Relaxed point defects in HgCd2O3 (R-3m)

Each is one defect in a periodic cell, named by the atoms that it adds and removes. Nearby atoms may have rearranged, and its site needn't be the most stable one. Unless it was free, the lattice is the bulk crystal's, which may come from another functional.

K in place of one Hg atom (Cd18Hg8KO27, charge +1), loosely relaxed in r2SCAN:
54
Lattice="-5.1296 -8.8848 0 5.1296 -8.8848 0 1.7099 -4.936 8.9424" pbc="T T T"
Hg -0.021 -11.857 0.039
Hg 3.424 -5.981 0.041
Hg 1.667 -2.942 0.037
Hg 3.356 -11.998 0.072
Hg 1.559 -8.869 0.078
Hg -0.02 -5.933 0.093
K 4.525 -9.261 1.008
O -1.707 -14.909 2.039
O 1.686 -14.827 2.006
O -0.022 -11.852 2.036
O -3.511 -11.788 2.035
O -1.745 -8.884 2.011
O 3.478 -11.8 2.069
O 1.785 -8.857 2.072
O 0.005 -5.917 2.09
Cd 1.781 -16.731 3.206
Cd -0.011 -13.83 3.184
Cd 3.39 -13.829 3.191
Cd -1.731 -10.856 3.183
Cd 1.691 -10.87 3.2
Cd -0.021 -7.916 3.191
Cd 1.726 -4.926 3.204
Cd 3.273 -7.795 3.447
Cd 5.143 -11.044 3.452
O 1.649 -18.699 4.404
O 0.011 -15.859 4.418
O 3.428 -15.786 4.531
O -1.732 -12.844 4.51
O 1.743 -12.82 4.509
O 0.027 -9.85 4.503
O 3.462 -9.849 4.456
O 1.655 -6.829 4.672
O 0.051 -4.038 4.675
Cd 1.717 -14.823 5.825
Cd -0.008 -11.849 5.838
Cd -1.722 -8.87 5.815
Cd 0.013 -17.77 5.859
Cd 3.381 -11.872 5.91
Cd 1.671 -8.91 5.905
Cd -0.038 -5.949 5.928
Cd -1.737 -14.754 5.973
Cd -3.38 -11.925 5.985
O 0.07 -13.844 6.923
O -1.698 -10.783 6.915
O 1.703 -16.788 6.99
O 3.399 -13.846 7.036
O 1.692 -10.872 7.041
O 5.121 -10.871 6.99
O -0.031 -7.916 7.031
O 3.414 -7.919 6.988
O -3.187 -13.714 7.432
O -2.369 -13.181 8.552
Hg 3.385 -19.736 8.928
Hg -0.029 -13.842 8.934

K in place of one Hg atom (Cd18Hg8KO27, charge +3), loosely relaxed in r2SCAN:
54
Lattice="-5.1296 -8.8848 0 5.1296 -8.8848 0 1.7099 -4.936 8.9424" pbc="T T T"
Hg 0.009 -11.846 0.04
Hg 3.438 -5.988 0.043
Hg 1.663 -2.902 0.035
Hg 3.454 -11.799 0.101
Hg -1.777 -8.858 0.052
Hg 1.758 -8.88 0.101
Hg -3.43 -6.003 0.052
Hg -0.013 -5.927 0.058
K -0.015 -17.744 1.513
O -1.67 -14.927 2.045
O 0.016 -11.852 2.037
O -3.498 -11.757 2.039
O 1.681 -14.942 2.052
O 3.476 -11.765 2.091
O -1.825 -8.86 2.054
O 1.816 -8.889 2.09
O -0.006 -5.936 2.056
Cd 1.717 -4.932 3.146
Cd 0.015 -13.831 3.154
Cd 3.4 -13.816 3.158
Cd -1.705 -10.857 3.153
Cd 1.703 -10.867 3.227
Cd -0.003 -7.927 3.162
Cd 5.115 -11.062 3.445
Cd 1.885 -16.692 3.461
Cd 3.231 -7.81 3.452
O 1.658 -18.732 4.462
O 0.003 -15.86 4.455
O -1.732 -12.854 4.501
O 1.728 -12.865 4.52
O -0.022 -9.847 4.52
O 3.466 -9.849 4.484
O 3.502 -15.749 4.616
O 1.612 -6.861 4.6
O 0.021 -4.053 4.605
Cd -1.615 -14.817 5.817
Cd -3.387 -11.755 5.823
Cd 0.004 -11.841 5.828
Cd -0.013 -17.773 5.916
Cd 1.719 -14.76 5.935
Cd 3.391 -11.867 5.921
Cd -1.665 -8.898 5.941
Cd 1.667 -8.886 5.919
Cd -0.058 -5.945 5.875
O 1.709 -4.923 6.79
O 1.714 -16.772 6.985
O -0.014 -13.794 7.004
O -1.703 -10.882 7.004
O 1.688 -10.855 7.006
O 5.138 -10.879 6.993
O 3.398 -7.863 6.982
O 3.437 -13.815 7.062
O 0.006 -7.856 7.06
O -3.278 -13.803 8.137

K in place of one Hg atom (Cd18Hg8KO27, charge +2, atomic moments summing to 0.9 μB), loosely relaxed in r2SCAN:
54
Lattice="-5.1296 -8.8848 0 5.1296 -8.8848 0 1.7099 -4.936 8.9424" pbc="T T T"
Hg 1.7 -14.76 0.012
Hg -0.025 -11.862 0.037
Hg -1.675 -8.916 0.015
Hg 1.666 -2.937 0.05
Hg 3.376 -11.972 0.073
Hg 1.583 -8.863 0.075
Hg 3.42 -5.972 0.05
Hg -0.004 -5.925 0.099
K 4.511 -9.249 1.127
O -1.703 -14.913 2.048
O 1.674 -14.854 2.011
O -0.015 -11.853 2.032
O -3.511 -11.783 2.047
O -1.766 -8.888 2.013
O 3.478 -11.792 2.068
O 1.786 -8.86 2.069
O -0.002 -5.921 2.095
Cd 1.775 -16.743 3.243
Cd -0.006 -13.823 3.178
Cd 3.385 -13.831 3.191
Cd -1.717 -10.861 3.177
Cd 1.688 -10.872 3.211
Cd -0.024 -7.919 3.192
Cd 1.718 -4.931 3.195
Cd 5.133 -11.057 3.456
Cd 3.253 -7.795 3.453
O 1.656 -18.724 4.428
O 0.001 -15.855 4.432
O 3.416 -15.797 4.526
O -1.738 -12.851 4.542
O 1.735 -12.832 4.515
O 0.015 -9.854 4.513
O 3.467 -9.846 4.46
O 1.658 -6.821 4.686
O 0.059 -4.039 4.689
Cd 1.713 -14.819 5.836
Cd 0.01 -11.842 5.849
Cd -1.717 -8.88 5.832
Cd -0.003 -17.774 5.883
Cd -1.673 -14.783 5.875
Cd 3.386 -11.873 5.913
Cd -3.377 -11.835 5.878
Cd 1.673 -8.905 5.911
Cd -0.076 -5.971 5.892
O 1.7 -16.792 6.988
O 0.043 -13.842 6.958
O 3.4 -13.847 7.039
O 1.709 -10.864 7.047
O 5.144 -10.894 7
O -1.705 -10.815 6.954
O -0.03 -7.913 7.037
O 3.4 -7.873 6.999
O -3.263 -13.737 7.472
O -2.444 -13.254 8.451

K in place of one Hg atom (Cd50Hg24KO75, charge -1), relaxed in r2SCAN:
150
Lattice="-8.5494 -4.936 8.9424 0 9.872 8.9424 -8.5494 4.936 -8.9424" pbc="T T T"
O -8.543 4.933 -6.571
O -10.336 3.903 -4.376
O -6.763 3.905 -4.365
O -8.549 6.997 -4.368
Cd -13.688 1.968 -3.158
Cd -3.404 1.967 -3.164
Cd -8.548 4.935 -3.186
Cd -8.546 10.876 -3.164
Cd -10.27 1.972 -3.124
Cd -6.825 1.972 -3.122
Cd -11.976 4.926 -3.124
Cd -5.118 4.924 -3.118
Cd -10.254 7.91 -3.122
Cd -6.843 7.912 -3.119
O -11.995 2.944 -1.953
O -5.092 2.938 -1.952
O -8.548 2.964 -1.974
O -10.253 5.919 -1.975
O -6.842 5.92 -1.973
O -8.55 8.925 -1.954
Hg -13.644 0.001 0.007
Hg -10.25 0 0.003
Hg -6.85 -0.001 -0.002
K -0.047 0.049 0.001
Hg -11.986 2.95 0.03
Hg -5.111 2.945 0.03
Hg -15.363 3.001 0.007
Hg -8.55 2.967 0.01
Hg -1.736 3.007 0
Hg -13.673 5.931 0.002
Hg -10.253 5.918 0.01
Hg -6.848 5.919 0.011
Hg -3.424 5.931 0
Hg -8.552 8.909 0.028
Hg -5.126 8.88 0.001
Hg -6.824 11.822 0.001
O -13.667 0.003 1.992
O -10.256 0.013 1.989
O -6.843 0.012 1.985
O -3.434 0.001 1.978
O -15.382 2.972 1.993
O -11.97 2.961 2.016
O -8.551 2.963 1.998
O -5.133 2.96 2.015
O -1.721 2.971 1.985
O -13.666 5.92 1.989
O -10.258 5.922 1.998
O -6.844 5.921 1.999
O -3.434 5.918 1.987
O -11.961 8.877 1.985
O -8.553 8.885 2.014
O -5.142 8.877 1.987
O -10.268 11.836 1.979
O -6.839 11.836 1.986
Cd -15.385 0.988 3.208
Cd -11.975 0.982 3.166
Cd -8.547 0.987 3.158
Cd -5.122 0.981 3.161
Cd -1.711 0.985 3.2
Cd -13.685 3.946 3.167
Cd -10.259 3.949 3.157
Cd -6.841 3.948 3.156
Cd -3.415 3.943 3.162
Cd -11.968 6.912 3.158
Cd -8.551 6.911 3.156
Cd -5.132 6.91 3.155
Cd -10.262 9.882 3.159
Cd -6.842 9.881 3.161
Cd -8.552 12.829 3.199
O -11.962 -0.979 4.474
O -8.546 -0.991 4.468
O -5.134 -0.978 4.472
O -13.678 1.975 4.485
O -10.256 1.976 4.473
O -6.84 1.975 4.472
O -3.418 1.97 4.476
O -15.378 4.937 4.475
O -11.965 4.938 4.473
O -8.549 4.936 4.472
O -5.132 4.934 4.471
O -1.72 4.934 4.469
O -13.678 7.901 4.466
O -10.258 7.896 4.471
O -6.842 7.896 4.47
O -3.419 7.897 4.459
O -11.964 10.85 4.471
O -8.552 10.861 4.476
O -5.135 10.851 4.469
Cd -8.543 -2.961 5.744
Cd -15.381 8.884 5.745
Cd -1.709 8.882 5.735
Cd -10.255 -0.008 5.781
Cd -6.836 -0.01 5.783
Cd -11.966 2.963 5.788
Cd -8.547 2.962 5.787
Cd -5.13 2.96 5.785
Cd -13.683 5.929 5.782
Cd -10.257 5.924 5.787
Cd -6.839 5.923 5.786
Cd -3.412 5.926 5.777
Cd -11.975 8.891 5.783
Cd -8.55 8.884 5.785
Cd -5.123 8.889 5.776
O -8.545 0.987 6.928
O -10.253 3.951 6.944
O -6.839 3.95 6.945
O -11.966 6.913 6.929
O -8.547 6.908 6.946
O -5.127 6.911 6.927
O -10.259 -1.963 6.958
O -6.83 -1.964 6.965
O -11.955 0.995 6.956
O -5.136 0.995 6.957
O -13.664 3.954 6.956
O -3.432 3.952 6.954
O -15.378 6.902 6.957
O -1.716 6.9 6.95
O -13.663 9.872 6.964
O -10.255 9.86 6.958
O -6.841 9.858 6.954
O -3.431 9.869 6.951
Hg -8.544 0.964 8.914
Hg -3.424 3.941 8.941
Hg -10.25 3.954 8.932
Hg -6.844 3.954 8.933
Hg -11.988 6.927 8.915
Hg -8.548 6.904 8.933
Hg -5.111 6.921 8.913
Hg -1.73 6.877 8.936
Hg -3.471 9.871 8.936
O -8.547 0.947 10.896
O -10.256 3.952 10.916
O -6.843 3.953 10.917
O -12.005 6.934 10.897
O -8.549 6.907 10.918
O -5.101 6.928 10.896
Cd -8.551 -1.003 12.107
Cd -10.255 1.96 12.061
Cd -6.843 1.962 12.066
Cd -11.979 4.948 12.062
Cd -8.548 4.936 12.129
Cd -5.121 4.946 12.067
Cd -13.695 7.905 12.106
Cd -10.272 7.899 12.066
Cd -6.827 7.9 12.066
Cd -3.409 7.904 12.101
O -8.549 2.874 13.308
O -10.333 5.966 13.311
O -6.761 5.97 13.318
O -8.546 4.931 15.515

K in place of one Hg atom (Cd50Hg24KO75, atomic moments summing to 0.9 μB), relaxed in r2SCAN:
150
Lattice="-8.5494 -4.936 8.9424 0 9.872 8.9424 -8.5494 4.936 -8.9424" pbc="T T T"
O -8.525 4.944 -6.615
O -10.307 3.918 -4.403
O -6.792 3.923 -4.397
O -8.546 6.966 -4.399
Cd -13.686 1.97 -3.155
Cd -3.411 1.968 -3.16
Cd -8.55 10.869 -3.158
Cd -10.272 1.97 -3.123
Cd -6.828 1.971 -3.124
Cd -11.977 4.926 -3.124
Cd -8.552 4.933 -3.149
Cd -5.117 4.925 -3.117
Cd -10.256 7.907 -3.126
Cd -6.841 7.913 -3.117
O -11.993 2.947 -1.961
O -5.103 2.942 -1.963
O -8.548 2.959 -1.976
O -10.259 5.923 -1.977
O -6.839 5.922 -1.978
O -8.552 8.914 -1.964
Hg -13.645 0.001 0.006
Hg -10.252 -0.001 0.003
Hg -6.848 0 -0.002
K -0.024 0.031 -0.001
Hg -5.119 2.948 0.022
Hg -15.366 2.997 0.006
Hg -11.982 2.953 0.024
Hg -8.55 2.962 0.01
Hg -1.731 2.998 0
Hg -10.258 5.921 0.009
Hg -6.845 5.919 0.008
Hg -3.423 5.929 0
Hg -8.554 8.9 0.021
Hg -5.126 8.88 0
Hg -6.825 11.823 0
O -13.672 0.006 1.993
O -10.255 0.007 1.99
O -6.84 0.009 1.985
O -3.418 0.004 1.98
O -15.381 2.967 1.992
O -11.971 2.96 2.011
O -8.551 2.963 1.997
O -5.129 2.957 2.008
O -1.713 2.962 1.986
O -13.67 5.924 1.989
O -10.259 5.921 1.996
O -6.845 5.921 1.995
O -3.431 5.918 1.987
O -11.964 8.88 1.984
O -8.553 8.887 2.007
O -5.139 8.879 1.987
O -10.258 11.845 1.98
O -6.842 11.844 1.987
Cd -15.36 1.004 3.224
Cd -11.966 0.984 3.161
Cd -8.546 0.989 3.154
Cd -5.126 0.981 3.157
Cd -1.727 0.995 3.204
Cd -10.258 3.949 3.156
Cd -6.841 3.947 3.154
Cd -3.418 3.945 3.158
Cd -13.679 3.953 3.162
Cd -11.965 6.912 3.154
Cd -8.552 6.909 3.154
Cd -5.136 6.907 3.15
Cd -10.264 9.876 3.156
Cd -6.841 9.875 3.157
Cd -8.552 12.81 3.206
O -11.965 -0.984 4.475
O -8.547 -0.991 4.467
O -5.131 -0.983 4.471
O -13.679 1.974 4.482
O -10.257 1.974 4.474
O -6.838 1.973 4.472
O -3.416 1.97 4.476
O -15.384 4.938 4.474
O -11.969 4.937 4.473
O -8.549 4.935 4.471
O -5.13 4.934 4.469
O -1.713 4.934 4.468
O -13.681 7.901 4.466
O -10.26 7.898 4.471
O -6.841 7.897 4.468
O -3.42 7.897 4.46
O -11.967 10.854 4.471
O -8.552 10.861 4.476
O -5.135 10.856 4.468
Cd -8.547 -2.943 5.738
Cd -15.368 8.874 5.737
Cd -1.737 8.868 5.72
Cd -10.257 -0.004 5.785
Cd -6.835 -0.006 5.786
Cd -11.963 2.964 5.792
Cd -8.547 2.962 5.789
Cd -5.133 2.959 5.789
Cd -13.681 5.926 5.785
Cd -10.258 5.924 5.788
Cd -6.84 5.922 5.786
Cd -3.419 5.918 5.781
Cd -11.972 8.89 5.786
Cd -8.553 8.882 5.788
Cd -5.133 8.887 5.78
O -8.545 0.984 6.935
O -6.839 3.95 6.947
O -10.254 3.95 6.947
O -11.969 6.914 6.934
O -8.548 6.907 6.945
O -5.127 6.911 6.932
O -1.718 6.905 6.95
O -10.257 -1.973 6.956
O -6.842 -1.974 6.962
O -11.959 0.993 6.956
O -5.135 0.991 6.958
O -3.427 3.947 6.952
O -13.667 3.953 6.955
O -15.385 6.909 6.956
O -13.679 9.868 6.962
O -10.258 9.862 6.958
O -6.844 9.863 6.953
O -3.429 9.866 6.95
Hg -8.544 0.973 8.921
Hg -5.125 0.995 8.945
Hg -3.423 3.941 8.939
Hg -10.253 3.952 8.934
Hg -6.841 3.95 8.934
Hg -11.981 6.924 8.92
Hg -8.549 6.909 8.932
Hg -5.117 6.918 8.918
Hg -1.73 6.879 8.936
Hg -3.464 9.871 8.937
O -8.547 0.958 10.906
O -10.259 3.949 10.92
O -6.839 3.949 10.92
O -11.996 6.93 10.905
O -8.55 6.913 10.918
O -5.106 6.925 10.904
Cd -8.548 -0.996 12.101
Cd -10.258 1.959 12.06
Cd -6.842 1.964 12.067
Cd -11.982 4.947 12.06
Cd -8.547 4.939 12.092
Cd -5.121 4.945 12.066
Cd -13.689 7.904 12.101
Cd -10.271 7.9 12.068
Cd -6.827 7.901 12.066
Cd -3.412 7.902 12.097
O -8.551 2.907 13.341
O -10.309 5.949 13.339
O -6.791 5.953 13.345
O -8.565 4.918 15.557
